Relaxed structures: R3m MoS2(0001) on P63/mmc WSe2(0001)

7 cells of MoS2(0001) on 7 of WSe2(0001), with [5-1-40] along [5-4-10]; the film is strained by +3.8% and +3.8% in the plane and −1.7% along its normal. The learned potential PET-MAD placed the film on the substrate, for up to three pairs of terminations. DFT then relaxed up to 6 Å on each side of the interface, with the rest of the substrate held and the rest of the film rigid, and the same atoms of each slab alone.

The interface (28 Mo, 56 S, 56 Se and 28 W atoms), relaxed in r2SCAN+rVV10:
168
Lattice="-1.6497 8.5719 0 -6.5986 -5.7146 0 0 0 61.44" pbc="T T F"
Se -6.592 -1.912 6.851
Se -3.293 -1.912 6.851
Se -4.942 0.946 6.851
Se -1.643 0.946 6.851
Se -6.592 3.803 6.851
Se -3.293 3.803 6.851
Se -1.643 6.66 6.851
W -6.595 -3.817 8.515
W -4.945 -0.959 8.515
W -1.646 -0.959 8.515
W -6.595 1.898 8.515
W -3.296 1.898 8.515
W -4.945 4.755 8.515
W -1.646 4.755 8.515
Se -6.595 -1.912 10.175
Se -3.296 -1.912 10.175
Se -4.945 0.945 10.175
Se -1.646 0.945 10.175
Se -6.595 3.803 10.175
Se -3.296 3.803 10.175
Se -1.646 6.66 10.175
Se -6.599 -3.81 13.491
Se -4.949 -0.952 13.491
Se -1.65 -0.952 13.491
Se -6.599 1.905 13.491
Se -3.299 1.905 13.491
Se -4.949 4.762 13.491
Se -1.65 4.762 13.491
W -6.599 -1.905 15.158
W -3.299 -1.905 15.158
W -4.949 0.952 15.158
W -1.65 0.952 15.158
W -6.599 3.81 15.158
W -3.299 3.81 15.158
W -1.65 6.667 15.158
Se -6.599 -3.81 16.824
Se -4.949 -0.952 16.824
Se -1.65 -0.952 16.824
Se -6.599 1.905 16.824
Se -3.299 1.905 16.824
Se -4.949 4.762 16.824
Se -1.65 4.762 16.824
Se -6.599 -1.905 20.033
Se -3.299 -1.905 20.033
Se -4.949 0.952 20.033
Se -1.65 0.952 20.033
Se -6.599 3.81 20.033
Se -3.299 3.81 20.033
Se -1.65 6.667 20.033
W -6.599 -3.81 21.699
W -4.949 -0.952 21.699
W -1.65 -0.952 21.699
W -6.599 1.905 21.699
W -3.299 1.905 21.699
W -4.949 4.762 21.699
W -1.65 4.762 21.699
Se -6.599 -1.905 23.366
Se -3.299 -1.905 23.366
Se -4.949 0.952 23.366
Se -1.65 0.952 23.366
Se -6.599 3.81 23.366
Se -3.299 3.81 23.366
Se -1.65 6.667 23.366
Se -6.626 -3.806 26.638
Se -1.678 -0.952 26.641
Se -4.981 -0.947 26.639
Se -6.629 1.911 26.64
Se -3.325 1.91 26.639
Se -4.976 4.768 26.639
Se -1.677 4.769 26.641
W -6.63 -1.904 28.306
W -3.332 -1.901 28.305
W -4.98 0.958 28.303
W -1.674 0.952 28.303
W -6.625 3.816 28.304
W -3.325 3.817 28.306
W -1.678 6.671 28.31
Se -6.625 -3.81 29.974
Se -1.685 -0.953 29.972
Se -4.987 -0.944 29.967
Se -6.625 1.919 29.971
Se -3.322 1.907 29.958
Se -4.977 4.769 29.972
Se -1.675 4.766 29.977
S -7.177 -2.478 33.356
S -4.103 -1.261 33.362
S -1.046 -0.021 33.359
S -6.703 0.775 33.357
S -3.65 2.01 33.372
S -6.241 4.047 33.356
S -3.175 5.275 33.352
Mo -6.472 -4.247 34.878
Mo -5.996 -0.987 34.876
Mo -2.934 0.24 34.88
Mo -5.533 2.278 34.879
Mo -2.465 3.507 34.876
Mo -5.056 5.542 34.877
Mo -1.993 6.77 34.87
S -7.178 -2.478 36.392
S -4.111 -1.258 36.395
S -1.048 -0.033 36.392
S -6.709 0.781 36.392
S -3.643 2.01 36.396
S -6.236 4.049 36.394
S -3.17 5.276 36.39
S -5.294 -2.753 39.417
S -2.231 -1.529 39.417
S -4.823 0.512 39.417
S -1.759 1.737 39.417
S -7.415 2.553 39.417
S -4.351 3.778 39.417
S -1.288 5.002 39.417
Mo -7.178 -2.48 40.938
Mo -4.115 -1.256 40.938
Mo -1.051 -0.031 40.938
Mo -6.707 0.785 40.938
Mo -3.643 2.01 40.938
Mo -6.236 4.051 40.938
Mo -3.172 5.275 40.938
S -5.292 -2.754 42.46
S -2.228 -1.529 42.46
S -4.821 0.512 42.46
S -1.757 1.736 42.46
S -7.413 2.553 42.46
S -4.349 3.777 42.46
S -1.286 5.002 42.46
S -6.472 -4.25 45.513
S -6.001 -0.984 45.513
S -2.938 0.24 45.513
S -5.53 2.281 45.513
S -2.466 3.506 45.513
S -5.059 5.547 45.513
S -1.995 6.771 45.513
Mo -5.293 -2.752 47.034
Mo -2.229 -1.528 47.034
Mo -4.822 0.513 47.034
Mo -1.758 1.738 47.034
Mo -7.414 2.554 47.034
Mo -4.35 3.778 47.034
Mo -1.287 5.003 47.034
S -6.47 -4.25 48.556
S -5.999 -0.985 48.556
S -2.935 0.24 48.556
S -5.528 2.281 48.556
S -2.464 3.505 48.556
S -5.056 5.546 48.556
S -1.993 6.771 48.556
S -7.185 -2.481 51.571
S -4.122 -1.256 51.571
S -1.058 -0.032 51.571
S -6.714 0.785 51.571
S -3.65 2.009 51.571
S -6.243 4.05 51.571
S -3.179 5.275 51.571
Mo -6.476 -4.25 53.092
Mo -6.005 -0.985 53.092
Mo -2.941 0.24 53.092
Mo -5.533 2.281 53.092
Mo -2.47 3.505 53.092
Mo -5.062 5.546 53.092
Mo -1.998 6.771 53.092
S -7.183 -2.481 54.613
S -4.119 -1.257 54.613
S -1.055 -0.032 54.613
S -6.711 0.784 54.613
S -3.648 2.009 54.613
S -6.24 4.05 54.613
S -3.176 5.274 54.613

The strained slab of R3m MoS2(0001) alone (28 Mo and 56 S atoms), relaxed in r2SCAN+rVV10:
84
Lattice="-1.6497 8.5719 0 -6.5986 -5.7146 0 0 0 34.56" pbc="T T F"
S -7.182 -2.484 6.652
S -4.118 -1.26 6.652
S -1.054 -0.035 6.652
S -6.71 0.781 6.652
S -3.647 2.006 6.652
S -6.239 4.047 6.652
S -3.175 5.271 6.652
Mo -6.475 -4.254 8.169
Mo -6.004 -0.988 8.169
Mo -2.94 0.236 8.169
Mo -5.532 2.277 8.169
Mo -2.469 3.502 8.169
Mo -5.061 5.543 8.169
Mo -1.997 6.767 8.169
S -7.182 -2.484 9.686
S -4.118 -1.26 9.686
S -1.054 -0.035 9.686
S -6.71 0.781 9.686
S -3.647 2.006 9.686
S -6.239 4.047 9.686
S -3.175 5.271 9.686
S -5.296 -2.756 12.712
S -2.233 -1.531 12.712
S -4.825 0.51 12.712
S -1.761 1.734 12.712
S -7.417 2.551 12.712
S -4.354 3.775 12.712
S -1.29 5 12.712
Mo -7.18 -2.483 14.234
Mo -4.117 -1.258 14.234
Mo -1.053 -0.034 14.234
Mo -6.709 0.783 14.234
Mo -3.646 2.007 14.234
Mo -6.238 4.048 14.234
Mo -3.174 5.273 14.234
S -5.294 -2.756 15.756
S -2.231 -1.531 15.756
S -4.823 0.509 15.756
S -1.759 1.734 15.756
S -7.415 2.55 15.756
S -4.351 3.775 15.756
S -1.288 5 15.756
S -6.475 -4.252 18.808
S -6.003 -0.987 18.808
S -2.94 0.238 18.808
S -5.532 2.279 18.808
S -2.468 3.503 18.808
S -5.061 5.544 18.808
S -1.997 6.769 18.808
Mo -5.295 -2.755 20.33
Mo -2.232 -1.53 20.33
Mo -4.824 0.511 20.33
Mo -1.76 1.735 20.33
Mo -7.416 2.551 20.33
Mo -4.353 3.776 20.33
Mo -1.289 5.001 20.33
S -6.472 -4.253 21.852
S -6.001 -0.987 21.852
S -2.938 0.237 21.852
S -5.53 2.278 21.852
S -2.466 3.503 21.852
S -5.058 5.544 21.852
S -1.995 6.768 21.852
S -7.187 -2.483 24.866
S -4.124 -1.259 24.866
S -1.06 -0.034 24.866
S -6.716 0.782 24.866
S -3.652 2.007 24.866
S -6.245 4.048 24.866
S -3.181 5.272 24.866
Mo -6.478 -4.253 26.387
Mo -6.007 -0.987 26.387
Mo -2.943 0.237 26.387
Mo -5.535 2.278 26.387
Mo -2.472 3.503 26.387
Mo -5.064 5.544 26.387
Mo -2.001 6.768 26.387
S -7.185 -2.484 27.909
S -4.121 -1.259 27.909
S -1.057 -0.035 27.909
S -6.713 0.782 27.909
S -3.65 2.006 27.909
S -6.242 4.047 27.909
S -3.178 5.272 27.909
